Relaxed structures: TiPt5P

In TiPt5P, one P atom in 4 was replaced by S, Cl or Te. All runs used one cell of 28 atoms, in which the atoms and the lattice relaxed.

TiPt5P (P4/mmm), relaxed in SG4 (VASP):
{"group": "P4/mmm", "cell": {"a": 3.913, "c": 6.816}, "sites": [["P", "1d", 0.5, 0.5, 0.5], ["Pt", "1c", 0.5, 0.5, 0], ["Pt", "4i", 0, 0.5, 0.2875], ["Ti", "1a", 0, 0, 0]]}

TiPt5P (P4/mmm), relaxed in r2SCAN+SOC (our DFT code):
{"group": "P4/mmm", "cell": {"a": 3.929, "c": 6.88}, "sites": [["P", "1d", 0.5, 0.5, 0.5], ["Pt", "1c", 0.5, 0.5, 0], ["Pt", "4i", 0, 0.5, 0.287], ["Ti", "1a", 0, 0, 0]]}

TiPt5P (P4/mmm), relaxed in HSE06 (our DFT code):
{"group": "P4/mmm", "cell": {"a": 3.923, "c": 6.839}, "sites": [["P", "1d", 0.5, 0.5, 0.5], ["Pt", "1c", 0.5, 0.5, 0], ["Pt", "4i", 0, 0.5, 0.2884], ["Ti", "1a", 0, 0, 0]]}

S substituting for P in TiPt5P (P4/mmm), 1 in 4, relaxed in r2SCAN (our DFT code):
{"group": "I4/mmm", "cell": {"a": 7.88, "c": 13.818}, "sites": [["P", "2a", 0, 0, 0], ["P", "4c", 0, 0.5, 0], ["Pt", "4d", 0, 0.5, 0.25], ["Pt", "4e", 0, 0, 0.2499], ["Pt", "16n", 0, 0.2493, 0.1059], ["Pt", "16n", 0, 0.2524, 0.3893], ["S", "2b", 0, 0, 0.5], ["Ti", "8f", 0.25, 0.25, 0.25]]}

S substituting for P in TiPt5P (P4/mmm), 1 in 4, relaxed in PBEsol (our DFT code):
{"group": "I4/mmm", "cell": {"a": 7.845, "c": 13.708}, "sites": [["P", "2a", 0, 0, 0], ["P", "4c", 0, 0.5, 0], ["Pt", "4d", 0, 0.5, 0.25], ["Pt", "4e", 0, 0, 0.2502], ["Pt", "16n", 0, 0.2493, 0.1061], ["Pt", "16n", 0, 0.2522, 0.3902], ["S", "2b", 0, 0, 0.5], ["Ti", "8f", 0.25, 0.25, 0.25]]}

S substituting for P in TiPt5P (P4/mmm), 1 in 4, relaxed in SG4 (VASP):
{"group": "I4/mmm", "cell": {"a": 7.838, "c": 13.674}, "sites": [["P", "2a", 0, 0, 0], ["P", "4c", 0, 0.5, 0], ["Pt", "4d", 0, 0.5, 0.25], ["Pt", "4e", 0, 0, 0.2503], ["Pt", "16n", 0, 0.2493, 0.106], ["Pt", "16n", 0, 0.2521, 0.3907], ["S", "2b", 0, 0, 0.5], ["Ti", "8f", 0.25, 0.25, 0.25]]}

S substituting for P in TiPt5P (P4/mmm), 1 in 4, relaxed in r2SCAN+SOC (our DFT code):
{"group": "I4/mmm", "cell": {"a": 7.873, "c": 13.825}, "sites": [["P", "2a", 0, 0, 0], ["P", "4c", 0, 0.5, 0], ["Pt", "4d", 0, 0.5, 0.25], ["Pt", "4e", 0, 0, 0.2498], ["Pt", "16n", 0, 0.2494, 0.106], ["Pt", "16n", 0, 0.2525, 0.3891], ["S", "2b", 0, 0, 0.5], ["Ti", "8f", 0.25, 0.25, 0.25]]}

S substituting for P in TiPt5P (P4/mmm), 1 in 4, relaxed in HSE06 (our DFT code):
{"group": "I4/mmm", "cell": {"a": 7.862, "c": 13.718}, "sites": [["P", "2a", 0, 0, 0], ["P", "4c", 0, 0.5, 0], ["Pt", "4d", 0, 0.5, 0.25], ["Pt", "4e", 0, 0, 0.2501], ["Pt", "16n", 0, 0.2492, 0.1057], ["Pt", "16n", 0, 0.2522, 0.3905], ["S", "2b", 0, 0, 0.5], ["Ti", "8f", 0.25, 0.25, 0.25]]}

Cl substituting for P in TiPt5P (P4/mmm), 1 in 4, relaxed in r2SCAN (our DFT code):
{"group": "I4/mmm", "cell": {"a": 7.88, "c": 14.043}, "sites": [["Cl", "2b", 0, 0, 0.5], ["P", "2a", 0, 0, 0], ["P", "4c", 0, 0.5, 0], ["Pt", "4d", 0, 0.5, 0.25], ["Pt", "4e", 0, 0, 0.248], ["Pt", "16n", 0, 0.2492, 0.1052], ["Pt", "16n", 0, 0.2554, 0.3815], ["Ti", "8f", 0.25, 0.25, 0.25]]}

Cl substituting for P in TiPt5P (P4/mmm), 1 in 4, relaxed in PBEsol (our DFT code):
{"group": "I4/mmm", "cell": {"a": 7.842, "c": 13.904}, "sites": [["Cl", "2b", 0, 0, 0.5], ["P", "2a", 0, 0, 0], ["P", "4c", 0, 0.5, 0], ["Pt", "4d", 0, 0.5, 0.25], ["Pt", "4e", 0, 0, 0.2487], ["Pt", "16n", 0, 0.2491, 0.1055], ["Pt", "16n", 0, 0.2552, 0.3832], ["Ti", "8f", 0.25, 0.25, 0.25]]}

Cl substituting for P in TiPt5P (P4/mmm), 1 in 4, relaxed in SG4 (VASP):
{"group": "I4/mmm", "cell": {"a": 7.839, "c": 13.85}, "sites": [["Cl", "2b", 0, 0, 0.5], ["P", "2a", 0, 0, 0], ["P", "4c", 0, 0.5, 0], ["Pt", "4d", 0, 0.5, 0.25], ["Pt", "4e", 0, 0, 0.2492], ["Pt", "16n", 0, 0.2488, 0.1056], ["Pt", "16n", 0, 0.2555, 0.3841], ["Ti", "8f", 0.25, 0.25, 0.25]]}

Cl substituting for P in TiPt5P (P4/mmm), 1 in 4, relaxed in r2SCAN+SOC (our DFT code):
{"group": "I4/mmm", "cell": {"a": 7.874, "c": 14.039}, "sites": [["Cl", "2b", 0, 0, 0.5], ["P", "2a", 0, 0, 0], ["P", "4c", 0, 0.5, 0], ["Pt", "4d", 0, 0.5, 0.25], ["Pt", "4e", 0, 0, 0.2481], ["Pt", "16n", 0, 0.2491, 0.1053], ["Pt", "16n", 0, 0.2556, 0.3817], ["Ti", "8f", 0.25, 0.25, 0.25]]}

Cl substituting for P in TiPt5P (P4/mmm), 1 in 4, relaxed in HSE06 (our DFT code):
{"group": "I4/mmm", "cell": {"a": 7.878, "c": 13.891}, "sites": [["Cl", "2b", 0, 0, 0.5], ["P", "2a", 0, 0, 0], ["P", "4c", 0, 0.5, 0], ["Pt", "4d", 0, 0.5, 0.25], ["Pt", "4e", 0, 0, 0.2487], ["Pt", "16n", 0, 0.2486, 0.105], ["Pt", "16n", 0, 0.2563, 0.3825], ["Ti", "8f", 0.25, 0.25, 0.25]]}

Te substituting for P in TiPt5P (P4/mmm), 1 in 4, relaxed in r2SCAN (our DFT code):
{"group": "I4/mmm", "cell": {"a": 7.892, "c": 14.159}, "sites": [["P", "2a", 0, 0, 0], ["P", "4c", 0, 0.5, 0], ["Pt", "4d", 0, 0.5, 0.25], ["Pt", "4e", 0, 0, 0.2469], ["Pt", "16n", 0, 0.249, 0.1053], ["Pt", "16n", 0, 0.257, 0.3833], ["Te", "2b", 0, 0, 0.5], ["Ti", "8f", 0.25, 0.25, 0.25]]}

Te substituting for P in TiPt5P (P4/mmm), 1 in 4, relaxed in PBEsol (our DFT code):
{"group": "I4/mmm", "cell": {"a": 7.854, "c": 14.064}, "sites": [["P", "2b", 0, 0, 0.5], ["P", "4c", 0, 0.5, 0], ["Pt", "4d", 0, 0.5, 0.25], ["Pt", "4e", 0, 0, 0.2528], ["Pt", "16n", 0, 0.2491, 0.3945], ["Pt", "16n", 0, 0.2571, 0.1164], ["Te", "2a", 0, 0, 0], ["Ti", "8f", 0.25, 0.25, 0.25]]}

Te substituting for P in TiPt5P (P4/mmm), 1 in 4, relaxed in SG4 (VASP):
{"group": "I4/mmm", "cell": {"a": 7.853, "c": 14.006}, "sites": [["P", "2a", 0, 0, 0], ["P", "4c", 0, 0.5, 0], ["Pt", "4d", 0, 0.5, 0.25], ["Pt", "4e", 0, 0, 0.2477], ["Pt", "16n", 0, 0.2488, 0.1055], ["Pt", "16n", 0, 0.2575, 0.3844], ["Te", "2b", 0, 0, 0.5], ["Ti", "8f", 0.25, 0.25, 0.25]]}

Te substituting for P in TiPt5P (P4/mmm), 1 in 4, relaxed in r2SCAN+SOC (our DFT code):
{"group": "I4/mmm", "cell": {"a": 7.875, "c": 14.201}, "sites": [["P", "2b", 0, 0, 0.5], ["P", "4c", 0, 0.5, 0], ["Pt", "4d", 0, 0.5, 0.25], ["Pt", "4e", 0, 0, 0.2538], ["Pt", "16n", 0, 0.2494, 0.3947], ["Pt", "16n", 0, 0.2565, 0.1175], ["Te", "2a", 0, 0, 0], ["Ti", "8f", 0.25, 0.25, 0.25]]}

Te substituting for P in TiPt5P (P4/mmm), 1 in 4, relaxed in HSE06 (our DFT code):
{"group": "I4/mmm", "cell": {"a": 7.899, "c": 13.954}, "sites": [["P", "2b", 0, 0, 0.5], ["P", "4c", 0, 0.5, 0], ["Pt", "4d", 0, 0.5, 0.25], ["Pt", "4e", 0, 0, 0.2516], ["Pt", "16n", 0, 0.2485, 0.3949], ["Pt", "16n", 0, 0.2581, 0.1144], ["Te", "2a", 0, 0, 0], ["Ti", "8f", 0.25, 0.25, 0.25]]}
